Relaxed structures from a DFT study of interstitial Mg at the threading edge (a-type) dislocation in GaN (P63mc)

They can include metastable forms and reference structures, such as a clean host or a free molecule. Learned potentials proposed many of the starting structures, and made any amorphous part.

The defect in the dipole's cell (Ga340MgN340, charge -1, net moment 1 μB), relaxed in r2SCAN:
681
Lattice="27.1075 0 -0.0001 1.6682 27.6389 -0.0003 0 0 10.3674" pbc="T T T"
Ga 19.441 0.154 0.005
Ga 16.053 0.322 0.011
Ga 12.651 0.54 0.008
Ga 9.267 0.706 0.003
Ga 17.818 2.935 0.002
Ga 14.463 3.096 0.004
Ga 11.054 3.312 0.002
Ga 7.598 3.471 0
Ga 19.519 5.633 -0.001
Ga 18.041 8.442 0.003
Ga 21.161 8.382 0
Ga 14.958 8.578 0.004
Ga 11.948 8.784 0
Ga 19.645 11.197 0.004
Ga 16.615 11.334 0.006
Ga 13.622 11.529 0.002
Ga 21.187 13.948 0.002
Ga 18.183 14.091 0.009
Ga 15.196 14.289 0.008
Ga 12.218 14.506 0.003
Ga 19.745 16.832 0.007
Ga 16.769 17.048 0.017
Ga 13.771 17.241 0.011
Ga 10.726 17.37 0.004
Ga 18.419 19.787 0.024
Ga 15.4 19.975 0.02
Ga 12.319 20.107 0.01
Ga 9.202 20.168 0
Ga 17.287 22.643 0.01
Ga 14.056 22.804 0.011
Ga 10.835 22.898 0.003
Ga 22.787 24.98 0
Ga 19.303 25.163 0.016
Ga 15.892 25.416 0.014
Ga 9.244 25.642 -0.001
Ga 12.549 25.579 0.006
Ga 21.318 19.635 0.068
Ga 20.588 22.276 0.093
N 24.151 19.394 1.793
N 25.207 22.605 1.812
N 21.16 8.385 1.949
N 24.292 8.408 1.945
N 27.405 8.525 1.941
N 3.34 8.74 1.934
N 11.937 8.806 1.939
N 6.166 9.149 1.889
N 9.122 9.193 1.886
N 19.647 11.205 1.945
N 22.707 11.171 1.938
N 25.76 11.255 1.931
N 16.62 11.351 1.949
N 1.662 11.455 1.929
N 13.629 11.551 1.944
N 4.593 11.774 1.918
N 10.696 11.827 1.924
N 7.639 11.922 1.916
N 21.185 13.95 1.935
N 24.216 13.978 1.918
N 18.19 14.107 1.948
N 27.215 14.169 1.917
N 15.208 14.312 1.95
N 3.067 14.458 1.921
N 12.232 14.528 1.941
N 6.105 14.624 1.925
N 9.186 14.645 1.932
N 22.692 16.665 1.899
N 19.745 16.84 1.94
N 25.697 16.849 1.897
N 1.534 17.169 1.911
N 4.569 17.343 1.924
N 7.648 17.412 1.935
N 10.731 17.383 1.944
N 27.041 19.886 1.885
N 2.981 20.056 1.915
N 6.08 20.152 1.933
N 9.204 20.172 1.945
N 28.311 22.704 1.91
N 4.404 22.838 1.933
N 7.619 22.905 1.947
N 26.321 25.273 1.943
N 2.598 25.434 1.941
N 19.441 0.133 1.975
N 22.792 0.148 1.962
N 16.047 0.301 1.976
N 26.223 0.34 1.953
N 2.519 0.519 1.956
N 12.648 0.513 1.972
N 5.91 0.686 1.966
N 9.265 0.688 1.972
N 17.817 2.917 1.968
N 21.123 2.866 1.962
N 24.442 2.913 1.959
N 0.72 3.068 1.957
N 14.459 3.072 1.969
N 4.137 3.261 1.964
N 11.052 3.282 1.971
N 7.597 3.463 1.981
N 19.516 5.626 1.96
N 22.763 5.614 1.956
N 16.258 5.715 1.964
N 26.037 5.684 1.955
N 2.262 5.843 1.958
N 12.946 5.884 1.967
N 5.682 6.112 1.972
N 9.531 6.162 1.974
N 18.037 8.449 1.953
N 14.951 8.593 1.952
N 16.775 17.071 1.958
N 13.779 17.261 1.951
N 21.347 19.625 2.044
N 18.414 19.808 1.961
N 15.394 19.992 1.961
N 12.318 20.116 1.953
N 17.259 22.645 1.964
N 14.043 22.801 1.964
N 10.832 22.893 1.957
N 22.789 24.96 1.977
N 19.284 25.164 1.984
N 15.881 25.395 1.976
N 5.939 25.578 1.951
N 9.243 25.627 1.961
N 12.544 25.563 1.968
N 20.578 22.377 2.091
Mg 23.924 21.246 2.306
Ga 25.682 18.678 2.535
Ga 26.768 21.716 2.535
Ga 19.463 1.991 2.595
Ga 22.784 2.001 2.588
Ga 16.106 2.142 2.599
Ga 26.168 2.166 2.587
Ga 2.465 2.35 2.59
Ga 12.713 2.35 2.6
Ga 5.895 2.538 2.597
Ga 9.296 2.544 2.6
Ga 21.136 4.71 2.592
Ga 17.868 4.762 2.595
Ga 24.413 4.755 2.588
Ga 0.631 4.896 2.589
Ga 14.561 4.909 2.596
Ga 4.024 5.09 2.596
Ga 11.176 5.117 2.599
Ga 7.588 5.322 2.635
Ga 19.579 7.468 2.596
Ga 22.734 7.456 2.592
Ga 25.888 7.522 2.589
Ga 16.444 7.556 2.598
Ga 1.904 7.663 2.59
Ga 13.351 7.707 2.598
Ga 4.936 7.872 2.592
Ga 10.348 7.916 2.594
Ga 21.169 10.222 2.594
Ga 24.258 10.245 2.588
Ga 18.093 10.288 2.599
Ga 15.058 10.437 2.598
Ga 27.325 10.363 2.585
Ga 3.232 10.577 2.583
Ga 12.065 10.645 2.592
Ga 6.15 10.942 2.586
Ga 9.148 10.976 2.587
Ga 19.651 13.033 2.598
Ga 22.71 12.998 2.586
Ga 25.764 13.086 2.577
Ga 16.641 13.193 2.6
Ga 1.665 13.292 2.576
Ga 13.653 13.395 2.596
Ga 4.625 13.587 2.582
Ga 10.681 13.635 2.593
Ga 7.649 13.719 2.587
Ga 21.184 15.76 2.597
Ga 24.239 15.795 2.563
Ga 18.197 15.941 2.605
Ga 27.244 15.999 2.565
Ga 15.22 16.155 2.603
Ga 3.093 16.287 2.572
Ga 6.121 16.441 2.583
Ga 12.224 16.354 2.598
Ga 9.182 16.461 2.591
Ga 22.74 18.445 2.565
Ga 19.793 18.648 2.616
Ga 16.845 18.911 2.614
Ga 1.499 19.009 2.552
Ga 13.821 19.095 2.604
Ga 4.549 19.171 2.574
Ga 7.644 19.239 2.586
Ga 10.746 19.211 2.595
Ga 18.752 21.613 2.623
Ga 15.599 21.817 2.607
Ga 2.83 21.881 2.561
Ga 12.412 21.947 2.597
Ga 6.024 21.982 2.577
Ga 9.22 22.004 2.588
Ga 20.944 24.208 2.629
Ga 24.671 24.286 2.556
Ga 17.512 24.455 2.614
Ga 28.058 24.516 2.554
Ga 14.17 24.63 2.601
Ga 4.299 24.665 2.573
Ga 7.6 24.739 2.584
Ga 10.877 24.728 2.593
Ga 22.787 26.853 2.588
Ga 19.372 27.005 2.601
Ga 26.223 27.078 2.583
Ga 15.967 27.226 2.603
Ga 2.523 27.257 2.58
Ga 5.912 27.415 2.585
Ga 12.59 27.404 2.597
Ga 9.254 27.471 2.592
Ga 7.656 8.438 2.716
Ga 21.512 21.136 3.368
N 23.544 21.308 4.261
N 26.167 2.192 4.549
N 24.413 4.772 4.547
N 0.626 4.919 4.547
N 16.452 7.549 4.543
N 19.582 7.466 4.543
N 22.733 7.456 4.539
N 25.882 7.522 4.534
N 1.888 7.656 4.529
N 13.372 7.692 4.537
N 4.905 7.85 4.521
N 10.386 7.888 4.522
N 7.662 8.147 4.51
N 21.168 10.209 4.536
N 24.262 10.234 4.53
N 18.087 10.271 4.541
N 27.332 10.348 4.525
N 15.051 10.414 4.54
N 3.242 10.56 4.522
N 12.057 10.623 4.531
N 6.167 10.897 4.503
N 9.135 10.935 4.503
N 19.639 13.011 4.536
N 22.711 12.981 4.524
N 25.775 13.07 4.515
N 16.62 13.161 4.54
N 1.679 13.277 4.517
N 13.635 13.368 4.538
N 4.643 13.561 4.514
N 10.665 13.61 4.524
N 7.651 13.696 4.515
N 21.168 15.739 4.527
N 24.234 15.78 4.496
N 18.164 15.896 4.541
N 27.239 15.997 4.503
N 15.197 16.125 4.545
N 3.104 16.266 4.511
N 12.207 16.332 4.537
N 6.126 16.425 4.52
N 9.176 16.445 4.528
N 22.655 18.444 4.483
N 19.708 18.585 4.532
N 25.623 18.7 4.47
N 1.488 18.989 4.495
N 13.803 19.077 4.548
N 4.545 19.161 4.518
N 7.64 19.23 4.531
N 10.737 19.2 4.54
N 26.68 21.698 4.498
N 2.801 21.882 4.519
N 6.014 21.985 4.533
N 9.214 22.006 4.544
N 24.609 24.322 4.528
N 28.045 24.535 4.522
N 4.294 24.683 4.536
N 7.598 24.754 4.546
N 26.213 27.095 4.548
N 2.521 27.287 4.543
N 19.459 2.017 4.56
N 22.789 2.025 4.554
N 16.104 2.17 4.562
N 2.465 2.383 4.553
N 12.711 2.382 4.564
N 5.896 2.562 4.566
N 9.294 2.567 4.57
N 21.137 4.724 4.551
N 17.869 4.778 4.554
N 14.567 4.928 4.556
N 4.021 5.118 4.557
N 11.18 5.142 4.563
N 7.593 5.332 4.593
N 16.809 18.88 4.553
N 18.697 21.601 4.571
N 15.576 21.816 4.564
N 12.401 21.947 4.553
N 20.955 24.199 4.592
N 17.511 24.477 4.58
N 14.167 24.649 4.565
N 10.875 24.742 4.555
N 22.776 26.886 4.564
N 19.369 27.032 4.569
N 15.964 27.26 4.566
N 5.913 27.441 4.551
N 12.587 27.429 4.563
N 9.254 27.492 4.558
Ga 24.864 22.451 5.048
Ga 25.662 16.89 5.14
Ga 24.026 19.621 5.059
Ga 26.988 19.867 5.122
Ga 28.223 22.697 5.137
Ga 19.436 0.158 5.187
Ga 22.791 0.166 5.178
Ga 16.048 0.328 5.195
Ga 26.21 0.355 5.176
Ga 2.513 0.546 5.177
Ga 12.648 0.542 5.192
Ga 5.908 0.704 5.182
Ga 9.265 0.707 5.187
Ga 17.816 2.937 5.186
Ga 21.125 2.881 5.182
Ga 24.443 2.933 5.178
Ga 0.714 3.092 5.178
Ga 14.461 3.098 5.187
Ga 4.134 3.292 5.18
Ga 11.053 3.313 5.185
Ga 7.597 3.471 5.184
Ga 19.519 5.633 5.183
Ga 22.764 5.623 5.179
Ga 16.263 5.723 5.182
Ga 26.033 5.697 5.175
Ga 2.253 5.856 5.172
Ga 12.954 5.893 5.177
Ga 5.682 6.137 5.17
Ga 9.527 6.193 5.17
Ga 18.04 8.44 5.187
Ga 21.161 8.381 5.184
Ga 24.291 8.406 5.179
Ga 27.401 8.518 5.177
Ga 14.957 8.576 5.187
Ga 3.331 8.724 5.178
Ga 11.948 8.784 5.183
Ga 6.2 9.094 5.16
Ga 9.096 9.139 5.159
Ga 19.644 11.192 5.189
Ga 22.709 11.164 5.181
Ga 25.766 11.249 5.175
Ga 16.612 11.329 5.19
Ga 1.668 11.445 5.172
Ga 13.621 11.528 5.186
Ga 4.612 11.749 5.171
Ga 10.679 11.799 5.178
Ga 7.641 11.899 5.173
Ga 21.184 13.94 5.187
Ga 24.221 13.979 5.17
Ga 18.174 14.077 5.194
Ga 27.218 14.173 5.164
Ga 15.193 14.286 5.191
Ga 3.081 14.441 5.167
Ga 12.216 14.506 5.187
Ga 6.111 14.609 5.174
Ga 9.179 14.629 5.18
Ga 22.694 16.685 5.18
Ga 19.716 16.796 5.214
Ga 16.76 17.043 5.199
Ga 1.531 17.157 5.154
Ga 13.765 17.241 5.195
Ga 4.567 17.332 5.169
Ga 7.644 17.403 5.178
Ga 10.722 17.37 5.187
Ga 18.384 19.779 5.223
Ga 2.951 20.046 5.157
Ga 15.382 19.978 5.205
Ga 6.067 20.148 5.173
Ga 12.31 20.108 5.194
Ga 9.197 20.168 5.184
Ga 17.236 22.646 5.23
Ga 4.373 22.842 5.164
Ga 14.036 22.807 5.199
Ga 7.608 22.912 5.178
Ga 10.826 22.899 5.188
Ga 22.763 24.994 5.188
Ga 19.291 25.184 5.225
Ga 26.278 25.244 5.158
Ga 2.577 25.448 5.164
Ga 15.885 25.421 5.201
Ga 5.931 25.594 5.174
Ga 9.241 25.642 5.183
Ga 12.544 25.581 5.191
Ga 21.23 19.472 5.276
Ga 20.44 22.341 5.292
N 24.092 19.567 7.01
N 24.952 22.468 7.043
N 22.787 0.14 7.148
N 26.21 0.321 7.138
N 2.514 0.514 7.139
N 5.908 0.684 7.15
N 21.124 2.866 7.146
N 24.441 2.91 7.143
N 0.715 3.061 7.141
N 4.135 3.259 7.148
N 19.517 5.627 7.144
N 22.764 5.614 7.14
N 16.257 5.717 7.148
N 26.037 5.683 7.139
N 2.26 5.842 7.142
N 18.038 8.449 7.137
N 21.16 8.385 7.133
N 24.292 8.409 7.129
N 27.405 8.526 7.125
N 14.95 8.593 7.136
N 3.338 8.742 7.117
N 11.936 8.806 7.122
N 6.165 9.149 7.073
N 9.121 9.193 7.07
N 19.647 11.206 7.13
N 22.707 11.173 7.122
N 16.618 11.349 7.134
N 25.759 11.258 7.115
N 1.658 11.461 7.113
N 13.628 11.55 7.128
N 4.591 11.775 7.101
N 10.695 11.827 7.108
N 7.638 11.922 7.1
N 21.187 13.956 7.119
N 24.215 13.985 7.104
N 18.185 14.101 7.133
N 27.206 14.185 7.102
N 15.205 14.31 7.134
N 3.064 14.46 7.105
N 12.23 14.527 7.124
N 6.102 14.624 7.109
N 9.184 14.645 7.116
N 22.704 16.687 7.098
N 19.725 16.832 7.143
N 25.667 16.884 7.07
N 16.767 17.068 7.14
N 1.526 17.173 7.094
N 4.563 17.344 7.108
N 13.773 17.26 7.135
N 7.644 17.413 7.119
N 10.728 17.383 7.127
N 21.286 19.56 7.112
N 27.023 19.877 7.059
N 15.383 19.99 7.145
N 2.966 20.055 7.098
N 12.312 20.116 7.138
N 6.073 20.152 7.117
N 9.199 20.172 7.129
N 20.457 22.441 7.14
N 28.253 22.695 7.089
N 4.384 22.834 7.117
N 7.611 22.904 7.131
N 10.828 22.892 7.141
N 26.288 25.216 7.121
N 2.585 25.423 7.125
N 5.934 25.574 7.135
N 9.241 25.626 7.145
N 19.438 0.141 7.157
N 16.041 0.313 7.16
N 12.647 0.514 7.156
N 9.264 0.688 7.156
N 17.816 2.92 7.152
N 14.457 3.076 7.153
N 11.051 3.282 7.155
N 7.596 3.462 7.165
N 12.944 5.886 7.15
N 5.68 6.112 7.156
N 9.53 6.162 7.158
N 18.394 19.811 7.156
N 17.262 22.628 7.178
N 14.041 22.799 7.152
N 22.769 24.964 7.163
N 19.271 25.195 7.186
N 15.879 25.396 7.16
N 12.543 25.563 7.152
Ga 27.223 16.02 7.743
Ga 22.659 18.501 7.729
Ga 25.643 18.706 7.693
Ga 1.484 19.009 7.739
Ga 26.715 21.688 7.692
Ga 2.802 21.879 7.74
Ga 24.609 24.273 7.73
Ga 28.046 24.506 7.745
Ga 19.463 1.994 7.778
Ga 22.785 1.995 7.772
Ga 16.103 2.147 7.783
Ga 26.163 2.154 7.77
Ga 2.462 2.347 7.774
Ga 12.713 2.351 7.784
Ga 5.894 2.537 7.78
Ga 9.295 2.544 7.784
Ga 21.137 4.71 7.776
Ga 17.868 4.764 7.779
Ga 24.413 4.753 7.772
Ga 0.629 4.892 7.772
Ga 14.56 4.911 7.78
Ga 4.023 5.089 7.779
Ga 11.175 5.117 7.783
Ga 7.587 5.321 7.819
Ga 19.58 7.469 7.779
Ga 22.734 7.456 7.775
Ga 25.887 7.522 7.773
Ga 16.444 7.557 7.782
Ga 1.903 7.663 7.774
Ga 13.35 7.707 7.782
Ga 4.934 7.873 7.776
Ga 10.347 7.916 7.778
Ga 21.17 10.223 7.778
Ga 24.258 10.247 7.772
Ga 18.093 10.289 7.783
Ga 15.057 10.436 7.782
Ga 27.324 10.365 7.769
Ga 3.229 10.58 7.767
Ga 12.064 10.644 7.776
Ga 6.148 10.942 7.769
Ga 9.146 10.976 7.771
Ga 19.652 13.038 7.782
Ga 22.709 13.002 7.77
Ga 25.762 13.09 7.761
Ga 16.638 13.19 7.785
Ga 1.658 13.301 7.759
Ga 13.651 13.394 7.78
Ga 4.622 13.588 7.766
Ga 10.679 13.635 7.777
Ga 7.647 13.719 7.771
Ga 21.183 15.774 7.775
Ga 24.234 15.803 7.755
Ga 18.188 15.937 7.792
Ga 15.216 16.154 7.786
Ga 3.086 16.289 7.756
Ga 6.117 16.442 7.767
Ga 12.22 16.353 7.782
Ga 9.179 16.462 7.775
Ga 19.808 18.684 7.802
Ga 16.842 18.913 7.795
Ga 13.817 19.095 7.788
Ga 4.54 19.173 7.757
Ga 7.639 19.239 7.769
Ga 10.742 19.211 7.779
Ga 18.869 21.612 7.79
Ga 15.611 21.814 7.79
Ga 12.412 21.946 7.781
Ga 6.014 21.982 7.76
Ga 9.216 22.004 7.772
Ga 20.932 24.128 7.797
Ga 17.521 24.446 7.787
Ga 14.172 24.628 7.783
Ga 4.293 24.662 7.757
Ga 7.597 24.738 7.768
Ga 10.877 24.727 7.777
Ga 22.772 26.85 7.772
Ga 19.368 27.016 7.789
Ga 26.208 27.046 7.759
Ga 2.518 27.249 7.763
Ga 15.968 27.225 7.786
Ga 5.909 27.413 7.769
Ga 12.59 27.403 7.781
Ga 9.253 27.47 7.776
Ga 7.655 8.438 7.9
Ga 23.758 21.216 7.858
N 25.681 18.668 9.617
N 26.746 21.688 9.644
N 19.46 2.014 9.745
N 22.788 2.024 9.737
N 16.106 2.166 9.747
N 26.168 2.195 9.73
N 2.466 2.384 9.736
N 12.713 2.38 9.748
N 5.897 2.562 9.749
N 21.137 4.724 9.734
N 17.87 4.777 9.738
N 24.413 4.772 9.731
N 0.626 4.92 9.73
N 14.568 4.927 9.74
N 4.021 5.118 9.741
N 11.181 5.141 9.747
N 16.453 7.55 9.727
N 19.582 7.467 9.727
N 22.733 7.456 9.723
N 25.882 7.522 9.718
N 1.888 7.657 9.712
N 13.373 7.692 9.72
N 4.906 7.849 9.704
N 10.387 7.888 9.706
N 7.663 8.147 9.694
N 21.168 10.211 9.72
N 24.261 10.235 9.713
N 18.088 10.273 9.724
N 27.332 10.349 9.709
N 15.054 10.416 9.724
N 3.243 10.558 9.705
N 12.059 10.623 9.715
N 6.168 10.897 9.687
N 9.136 10.935 9.687
N 19.643 13.018 9.72
N 22.712 12.985 9.708
N 25.774 13.072 9.699
N 16.628 13.169 9.726
N 1.683 13.273 9.699
N 13.638 13.37 9.722
N 4.645 13.56 9.697
N 10.667 13.611 9.708
N 7.653 13.696 9.698
N 21.178 15.746 9.704
N 24.238 15.791 9.686
N 18.184 15.919 9.73
N 27.252 15.986 9.68
N 15.206 16.129 9.729
N 3.11 16.263 9.694
N 12.212 16.333 9.721
N 6.13 16.424 9.703
N 9.179 16.445 9.712
N 22.65 18.486 9.661
N 16.838 18.886 9.739
N 1.506 18.985 9.681
N 13.816 19.078 9.734
N 4.554 19.159 9.701
N 7.646 19.23 9.714
N 10.744 19.2 9.724
N 23.67 21.297 9.718
N 2.82 21.882 9.696
N 12.416 21.946 9.738
N 6.022 21.985 9.715
N 9.221 22.006 9.727
N 24.627 24.334 9.692
N 28.051 24.536 9.71
N 14.175 24.646 9.749
N 4.298 24.684 9.719
N 10.879 24.741 9.739
N 7.601 24.755 9.73
N 22.776 26.877 9.749
N 26.218 27.101 9.723
N 2.523 27.289 9.726
N 5.914 27.441 9.734
N 12.589 27.427 9.747
N 9.256 27.492 9.741
N 9.295 2.566 9.754
N 7.593 5.332 9.777
N 19.799 18.654 9.751
N 18.816 21.609 9.773
N 15.612 21.811 9.751
N 20.98 24.13 9.797
N 17.522 24.475 9.758
N 19.38 27.022 9.759
N 15.968 27.256 9.751
Ga 6.201 9.094 10.344
Ga 9.097 9.139 10.342
Ga 27.224 14.166 10.347
Ga 22.693 16.709 10.346
Ga 25.686 16.874 10.334
Ga 1.538 17.152 10.338
Ga 24.109 19.51 10.289
Ga 27.012 19.863 10.31
Ga 2.964 20.047 10.341
Ga 25.042 22.51 10.28
Ga 28.257 22.697 10.325
Ga 4.386 22.843 10.347
Ga 26.289 25.262 10.349
Ga 2.584 25.452 10.35
Ga 22.793 0.165 10.359
Ga 26.213 0.36 10.358
Ga 2.515 0.547 10.36
Ga 5.91 0.705 10.365
Ga 21.125 2.88 10.365
Ga 24.444 2.934 10.361
Ga 0.715 3.094 10.361
Ga 4.135 3.293 10.363
Ga 22.763 5.623 10.363
Ga 16.264 5.723 10.366
Ga 26.033 5.697 10.359
Ga 2.253 5.857 10.355
Ga 12.955 5.893 10.361
Ga 5.682 6.137 10.353
Ga 9.528 6.193 10.354
Ga 24.291 8.406 10.363
Ga 27.401 8.518 10.361
Ga 3.332 8.724 10.361
Ga 22.71 11.166 10.365
Ga 25.766 11.25 10.358
Ga 1.67 11.443 10.355
Ga 4.613 11.748 10.354
Ga 10.68 11.799 10.362
Ga 7.642 11.899 10.356
Ga 24.22 13.984 10.354
Ga 3.083 14.438 10.351
Ga 6.113 14.609 10.357
Ga 9.18 14.629 10.364
Ga 4.571 17.331 10.352
Ga 7.647 17.403 10.362
Ga 6.074 20.148 10.356
Ga 7.614 22.912 10.361
Ga 5.934 25.595 10.358
